Relaxed structures from a DFT study of the reaction RhH(PF3)4* → RhH(PF3)3* + PF3* on Si-terminated MnP-type RhSi(011) (axes b < a < c) precovered with 5.1 I per nm²

They can include metastable forms and reference structures, such as a clean host or a free molecule. Learned potentials proposed many of the starting structures, and made any amorphous part.

A slab (I8Rh48Si48), relaxed in rev-vdW-DF2 with the first 48 atoms held:
104
Lattice="13.2151 0 0 -5.5688 11.9845 0 0 0 22.5" pbc="T T F"
Si 12.645 1.027 6
Si 5.431 1.414 6
Si 7.949 4.023 6
Si 0.735 4.41 6
Si 3.253 7.019 6
Si 9.255 7.406 6
Si -1.443 10.016 6
Si 4.559 10.403 6
Rh 10.353 0.718 6.726
Rh 1.421 2.201 6.726
Rh 5.657 3.714 6.726
Rh 9.94 5.197 6.726
Rh 0.961 6.71 6.726
Rh 5.244 8.194 6.726
Rh -3.735 9.707 6.726
Rh 0.548 11.19 6.726
Rh 3.475 0.243 6.992
Rh 7.711 1.756 6.992
Rh -1.221 3.239 6.992
Rh 3.015 4.752 6.992
Rh 7.298 6.235 6.992
Rh -1.681 7.748 6.992
Rh 2.602 9.231 6.992
Rh 6.838 10.744 6.992
Si 3.701 2.543 7.718
Si 9.702 2.93 7.718
Si -0.995 5.539 7.718
Si 5.006 5.926 7.718
Si 7.524 8.535 7.718
Si 0.31 8.922 7.718
Si 2.828 11.531 7.718
Si -4.386 11.918 7.718
Si 0.161 2.173 8.795
Si 6.162 2.559 8.795
Si 8.68 5.169 8.795
Si 1.466 5.556 8.795
Si 3.984 8.165 8.795
Si -3.23 8.552 8.795
Si -0.712 11.161 8.795
Si 5.289 11.548 8.795
Rh 6.848 0.35 9.521
Rh 11.084 1.863 9.521
Rh 2.152 3.346 9.521
Rh 6.388 4.859 9.521
Rh -2.544 6.343 9.521
Rh 1.692 7.856 9.521
Rh 5.975 9.339 9.521
Rh -3.004 10.852 9.521
Rh 4.248 1.422 9.762
Rh 8.455 2.953 9.762
Rh -0.448 4.418 9.762
Rh 3.759 5.949 9.762
Rh 8.071 7.414 9.762
Rh -0.937 8.946 9.762
Rh 3.375 10.41 9.762
Rh 7.582 11.942 9.762
Si 9.11 0.727 10.499
Si 1.953 1.077 10.499
Si 4.413 3.723 10.499
Si 10.472 4.073 10.499
Si -0.283 6.719 10.499
Si 5.776 7.069 10.499
Si 8.236 9.715 10.499
Si 1.08 10.066 10.499
Si 5.591 0.344 11.656
Si 11.608 0.721 11.656
Si 0.895 3.341 11.656
Si 6.912 3.717 11.656
Si 9.414 6.336 11.656
Si 2.216 6.713 11.656
Si 4.718 9.332 11.656
Si -2.48 9.709 11.656
Rh 3.253 0.085 12.231
Rh 7.662 1.488 12.231
Rh 11.772 3.081 12.232
Rh 2.966 4.484 12.231
Rh 7.076 6.077 12.231
Rh -1.73 7.48 12.231
Rh 2.38 9.074 12.231
Rh 6.789 10.476 12.231
Rh 0.613 1.056 12.478
Rh 4.959 2.499 12.477
Rh 9.132 4.052 12.477
Rh 0.263 5.495 12.478
Rh 4.436 7.049 12.477
Rh 8.782 8.491 12.477
Rh -0.26 10.045 12.478
Rh 4.086 11.487 12.477
Si 9.877 1.873 13.157
Si 2.67 2.256 13.157
Si 5.181 4.869 13.157
Si -2.027 5.252 13.157
Si 0.485 7.866 13.156
Si 6.493 8.248 13.157
Si -4.211 10.862 13.156
Si 1.797 11.245 13.156
I 10.29 0.332 15.213
I 1.099 1.983 15.214
I 5.596 3.328 15.213
I 9.619 4.979 15.215
I 0.902 6.324 15.212
I 4.923 7.976 15.215
I -3.796 9.32 15.212
I 0.226 10.971 15.213

A slab (I8Rh48Si48), relaxed in rev-vdW-DF2 with the first 48 atoms held:
104
Lattice="13.2151 0 0 -5.5688 11.9845 0 0 0 22.5" pbc="T T F"
Si 12.645 1.027 6
Si 5.431 1.414 6
Si 7.949 4.023 6
Si 0.735 4.41 6
Si 3.253 7.019 6
Si 9.255 7.406 6
Si -1.443 10.016 6
Si 4.559 10.403 6
Rh 10.353 0.718 6.726
Rh 1.421 2.201 6.726
Rh 5.657 3.714 6.726
Rh 9.94 5.197 6.726
Rh 0.961 6.71 6.726
Rh 5.244 8.194 6.726
Rh -3.735 9.707 6.726
Rh 0.548 11.19 6.726
Rh 3.475 0.243 6.992
Rh 7.711 1.756 6.992
Rh -1.221 3.239 6.992
Rh 3.015 4.752 6.992
Rh 7.298 6.235 6.992
Rh -1.681 7.748 6.992
Rh 2.602 9.231 6.992
Rh 6.838 10.744 6.992
Si 3.701 2.543 7.718
Si 9.702 2.93 7.718
Si -0.995 5.539 7.718
Si 5.006 5.926 7.718
Si 7.524 8.535 7.718
Si 0.31 8.922 7.718
Si 2.828 11.531 7.718
Si -4.386 11.918 7.718
Si 0.161 2.173 8.795
Si 6.162 2.559 8.795
Si 8.68 5.169 8.795
Si 1.466 5.556 8.795
Si 3.984 8.165 8.795
Si -3.23 8.552 8.795
Si -0.712 11.161 8.795
Si 5.289 11.548 8.795
Rh 6.848 0.35 9.521
Rh 11.084 1.863 9.521
Rh 2.152 3.346 9.521
Rh 6.388 4.859 9.521
Rh -2.544 6.343 9.521
Rh 1.692 7.856 9.521
Rh 5.975 9.339 9.521
Rh -3.004 10.852 9.521
Rh 8.454 2.941 9.733
Rh 3.758 5.937 9.733
Rh -0.938 8.933 9.733
Rh 7.581 11.929 9.733
Rh 4.22 1.396 9.776
Rh -0.476 4.392 9.776
Rh 8.043 7.388 9.776
Rh 3.347 10.384 9.776
Si 9.094 0.724 10.472
Si 1.91 1.105 10.533
Si 4.398 3.72 10.472
Si 10.429 4.101 10.533
Si -0.298 6.716 10.472
Si 5.733 7.097 10.533
Si 8.221 9.712 10.472
Si 1.037 10.093 10.533
Si 11.684 0.793 11.6
Si 6.988 3.789 11.6
Si 2.291 6.785 11.6
Si -2.404 9.781 11.6
Si 5.673 0.455 11.675
Si 0.977 3.451 11.675
Si 9.496 6.447 11.675
Si 4.8 9.443 11.675
Rh 7.713 1.602 12.225
Rh 3.017 4.598 12.225
Rh -1.679 7.594 12.225
Rh 6.84 10.59 12.225
Rh 3.342 0.179 12.286
Rh -1.354 3.175 12.286
Rh 7.165 6.172 12.286
Rh 2.469 9.168 12.286
Rh 5.008 2.646 12.451
Rh 0.312 5.642 12.451
Rh 8.831 8.639 12.451
Rh 4.135 11.635 12.451
Rh 0.693 1.171 12.595
Rh 9.212 4.167 12.595
Rh 4.516 7.163 12.595
Rh -0.179 10.159 12.595
Si 9.913 1.938 13.097
Si 5.217 4.934 13.097
Si 0.521 7.93 13.097
Si -4.175 10.927 13.096
Si 2.725 2.404 13.281
Si -1.971 5.4 13.281
Si 6.548 8.396 13.281
Si 1.852 11.393 13.281
I 12.246 1.985 14.767
I 7.55 4.982 14.767
I 2.854 7.977 14.767
I -1.841 10.974 14.767
I 2.806 2.811 15.764
I -1.889 5.808 15.764
I 6.628 8.804 15.763
I 1.935 11.801 15.763

A slab (I8Rh48Si48), relaxed in rev-vdW-DF2 with the first 48 atoms held:
104
Lattice="13.2151 0 0 -5.5688 11.9845 0 0 0 22.5" pbc="T T F"
Si 12.645 1.027 6
Si 5.431 1.414 6
Si 7.949 4.023 6
Si 0.735 4.41 6
Si 3.253 7.019 6
Si 9.255 7.406 6
Si -1.443 10.016 6
Si 4.559 10.403 6
Rh 10.353 0.718 6.726
Rh 1.421 2.201 6.726
Rh 5.657 3.714 6.726
Rh 9.94 5.197 6.726
Rh 0.961 6.71 6.726
Rh 5.244 8.194 6.726
Rh -3.735 9.707 6.726
Rh 0.548 11.19 6.726
Rh 3.475 0.243 6.992
Rh 7.711 1.756 6.992
Rh -1.221 3.239 6.992
Rh 3.015 4.752 6.992
Rh 7.298 6.235 6.992
Rh -1.681 7.748 6.992
Rh 2.602 9.231 6.992
Rh 6.838 10.744 6.992
Si 3.701 2.543 7.718
Si 9.702 2.93 7.718
Si -0.995 5.539 7.718
Si 5.006 5.926 7.718
Si 7.524 8.535 7.718
Si 0.31 8.922 7.718
Si 2.828 11.531 7.718
Si -4.386 11.918 7.718
Si 0.161 2.173 8.795
Si 6.162 2.559 8.795
Si 8.68 5.169 8.795
Si 1.466 5.556 8.795
Si 3.984 8.165 8.795
Si -3.23 8.552 8.795
Si -0.712 11.161 8.795
Si 5.289 11.548 8.795
Rh 6.848 0.35 9.521
Rh 11.084 1.863 9.521
Rh 2.152 3.346 9.521
Rh 6.388 4.859 9.521
Rh -2.544 6.343 9.521
Rh 1.692 7.856 9.521
Rh 5.975 9.339 9.521
Rh -3.004 10.852 9.521
Rh 4.248 1.422 9.762
Rh 8.455 2.953 9.761
Rh -0.448 4.418 9.762
Rh 3.759 5.949 9.762
Rh 8.071 7.414 9.762
Rh -0.937 8.945 9.761
Rh 3.375 10.41 9.762
Rh 7.582 11.941 9.762
Si 9.11 0.727 10.499
Si 1.953 1.077 10.499
Si 4.413 3.723 10.499
Si 10.472 4.073 10.5
Si -0.283 6.719 10.499
Si 5.776 7.069 10.499
Si 8.237 9.715 10.499
Si 1.08 10.065 10.5
Si 5.591 0.344 11.657
Si 11.608 0.721 11.656
Si 0.895 3.34 11.656
Si 6.912 3.718 11.657
Si 9.414 6.337 11.657
Si 2.216 6.713 11.656
Si 4.718 9.333 11.656
Si -2.48 9.71 11.657
Rh 3.253 0.086 12.231
Rh 7.663 1.488 12.23
Rh 11.772 3.081 12.231
Rh 2.967 4.484 12.231
Rh 7.076 6.079 12.23
Rh -1.729 7.481 12.23
Rh 2.38 9.074 12.232
Rh 6.79 10.476 12.231
Rh 0.613 1.056 12.478
Rh 4.96 2.499 12.478
Rh 9.133 4.053 12.478
Rh 0.263 5.495 12.477
Rh 4.436 7.049 12.477
Rh 8.783 8.492 12.478
Rh -0.259 10.045 12.478
Rh 4.086 11.487 12.477
Si 9.877 1.874 13.157
Si 2.67 2.256 13.157
Si 5.182 4.87 13.157
Si -2.027 5.253 13.158
Si 0.485 7.866 13.157
Si 6.493 8.249 13.157
Si -4.21 10.862 13.158
Si 1.797 11.245 13.158
I 10.293 0.335 15.213
I 1.101 1.985 15.215
I 5.597 3.335 15.216
I 9.632 4.982 15.223
I 0.899 6.327 15.214
I 4.924 7.977 15.215
I -3.795 9.327 15.216
I 0.235 10.974 15.219

A slab (I8Rh48Si48), relaxed in rev-vdW-DF2 with the first 48 atoms held:
104
Lattice="13.2151 0 0 -5.5688 11.9845 0 0 0 22.5" pbc="T T F"
Si 12.645 1.027 6
Si 5.431 1.414 6
Si 7.949 4.023 6
Si 0.735 4.41 6
Si 3.253 7.019 6
Si 9.255 7.406 6
Si -1.443 10.016 6
Si 4.559 10.403 6
Rh 10.353 0.718 6.726
Rh 1.421 2.201 6.726
Rh 5.657 3.714 6.726
Rh 9.94 5.197 6.726
Rh 0.961 6.71 6.726
Rh 5.244 8.194 6.726
Rh -3.735 9.707 6.726
Rh 0.548 11.19 6.726
Rh 3.475 0.243 6.992
Rh 7.711 1.756 6.992
Rh -1.221 3.239 6.992
Rh 3.015 4.752 6.992
Rh 7.298 6.235 6.992
Rh -1.681 7.748 6.992
Rh 2.602 9.231 6.992
Rh 6.838 10.744 6.992
Si 3.701 2.543 7.718
Si 9.702 2.93 7.718
Si -0.995 5.539 7.718
Si 5.006 5.926 7.718
Si 7.524 8.535 7.718
Si 0.31 8.922 7.718
Si 2.828 11.531 7.718
Si -4.386 11.918 7.718
Si 0.161 2.173 8.795
Si 6.162 2.559 8.795
Si 8.68 5.169 8.795
Si 1.466 5.556 8.795
Si 3.984 8.165 8.795
Si -3.23 8.552 8.795
Si -0.712 11.161 8.795
Si 5.289 11.548 8.795
Rh 6.848 0.35 9.521
Rh 11.084 1.863 9.521
Rh 2.152 3.346 9.521
Rh 6.388 4.859 9.521
Rh -2.544 6.343 9.521
Rh 1.692 7.856 9.521
Rh 5.975 9.339 9.521
Rh -3.004 10.852 9.521
Rh 4.23 1.403 9.713
Rh 8.438 2.932 9.722
Rh -0.464 4.409 9.739
Rh 8.055 7.401 9.742
Rh 3.361 10.385 9.747
Rh 7.569 11.914 9.732
Rh 3.755 5.92 9.778
Rh -0.939 8.931 9.807
Si 9.116 0.727 10.488
Si 1.946 1.059 10.461
Si 4.444 3.7 10.509
Si 10.455 4.051 10.473
Si -0.278 6.687 10.509
Si 5.765 7.077 10.523
Si 8.254 9.697 10.514
Si 1.073 10.101 10.495
Si 5.639 0.453 11.649
Si 0.899 3.402 11.595
Si 9.408 6.394 11.6
Si 2.283 6.78 11.582
Si 11.662 0.79 11.697
Si 6.945 3.821 11.688
Si 4.837 9.423 11.682
Si -2.429 9.799 11.695
Rh 3.323 0.144 12.205
Rh 7.718 1.599 12.225
Rh -1.393 3.148 12.22
Rh 2.498 9.151 12.237
Rh 6.883 10.555 12.247
Rh 2.957 4.577 12.279
Rh 7.108 6.194 12.258
Rh -1.73 7.544 12.3
Rh 0.708 1.129 12.437
Rh 4.979 2.625 12.493
Rh 9.207 4.126 12.455
Rh 4.487 7.147 12.541
Rh 8.858 8.576 12.546
Rh -0.175 10.1 12.497
Rh 4.139 11.599 12.455
Rh 0.308 5.606 12.575
Si 2.693 2.274 13.079
Si -2.025 5.263 13.101
Si 0.558 7.927 13.112
Si 1.844 11.385 13.131
Si 9.928 1.922 13.251
Si 5.263 4.95 13.262
Si 6.561 8.336 13.327
Si -4.165 10.941 13.283
I 2.816 8.095 14.737
I 1.696 4.409 14.762
I -2.949 7.389 14.789
I 0.288 11.126 15.191
I 5.702 4.278 15.638
I 10.226 1.627 15.711
I -3.841 11.272 15.749
I 6.341 8.581 15.822

A slab (I8Rh48Si48), relaxed in rev-vdW-DF2 with the first 48 atoms held:
104
Lattice="13.2151 0 0 -5.5688 11.9845 0 0 0 27.5" pbc="T T F"
Si 12.645 1.027 6
Si 5.431 1.414 6
Si 7.949 4.023 6
Si 0.735 4.41 6
Si 3.253 7.019 6
Si 9.255 7.406 6
Si -1.443 10.016 6
Si 4.559 10.403 6
Rh 10.353 0.718 6.726
Rh 1.421 2.201 6.726
Rh 5.657 3.714 6.726
Rh 9.94 5.197 6.726
Rh 0.961 6.71 6.726
Rh 5.244 8.194 6.726
Rh -3.735 9.707 6.726
Rh 0.548 11.19 6.726
Rh 3.475 0.243 6.992
Rh 7.711 1.756 6.992
Rh -1.221 3.239 6.992
Rh 3.015 4.752 6.992
Rh 7.298 6.235 6.992
Rh -1.681 7.748 6.992
Rh 2.602 9.231 6.992
Rh 6.838 10.744 6.992
Si 3.701 2.543 7.718
Si 9.702 2.93 7.718
Si -0.995 5.539 7.718
Si 5.006 5.926 7.718
Si 7.524 8.535 7.718
Si 0.31 8.922 7.718
Si 2.828 11.531 7.718
Si -4.386 11.918 7.718
Si 0.161 2.173 8.795
Si 6.162 2.559 8.795
Si 8.68 5.169 8.795
Si 1.466 5.556 8.795
Si 3.984 8.165 8.795
Si -3.23 8.552 8.795
Si -0.712 11.161 8.795
Si 5.289 11.548 8.795
Rh 6.848 0.35 9.521
Rh 11.084 1.863 9.521
Rh 2.152 3.346 9.521
Rh 6.388 4.859 9.521
Rh -2.544 6.343 9.521
Rh 1.692 7.856 9.521
Rh 5.975 9.339 9.521
Rh -3.004 10.852 9.521
Rh 4.229 1.39 9.746
Rh 8.437 2.929 9.723
Rh 8.053 7.39 9.714
Rh -0.949 8.922 9.715
Rh -0.464 4.41 9.758
Rh 3.754 5.922 9.793
Rh 3.351 10.394 9.783
Rh 7.575 11.908 9.765
Si 9.113 0.731 10.492
Si 1.973 1.038 10.519
Si 4.44 3.692 10.534
Si 10.449 4.083 10.491
Si -0.289 6.708 10.48
Si 5.768 7.06 10.483
Si 8.275 9.692 10.497
Si 1.04 10.083 10.512
Si 11.7 0.836 11.626
Si 0.9 3.415 11.582
Si 2.266 6.782 11.59
Si 4.755 9.429 11.594
Si 5.671 0.442 11.668
Si 6.941 3.782 11.697
Si 9.456 6.418 11.688
Si -2.407 9.81 11.673
Rh 7.119 6.151 12.213
Rh -1.684 7.568 12.209
Rh 7.727 1.582 12.251
Rh -1.401 3.162 12.26
Rh 2.971 4.587 12.317
Rh 2.462 9.124 12.283
Rh 6.819 10.604 12.281
Rh 3.369 0.163 12.36
Rh 0.732 1.149 12.485
Rh 4.989 2.633 12.538
Rh 9.204 4.153 12.455
Rh 0.3 5.59 12.538
Rh 8.824 8.609 12.48
Rh -0.143 10.142 12.508
Rh 4.143 11.582 12.507
Rh 4.504 7.15 12.552
Si 6.562 8.287 13.049
Si 9.922 1.965 13.072
Si 0.487 7.927 13.103
Si 2.626 2.364 13.195
Si -4.11 10.907 13.241
Si 5.276 4.939 13.314
Si -2.025 5.353 13.263
Si 1.845 11.358 13.29
I 2.982 7.991 14.738
I 5.634 10.843 14.741
I 1.592 4.473 14.765
I 4.168 1.265 14.976
I -3.764 10.08 15.6
I -2.558 5.558 15.695
I 5.819 4.912 15.763
I 1.673 11.498 15.812
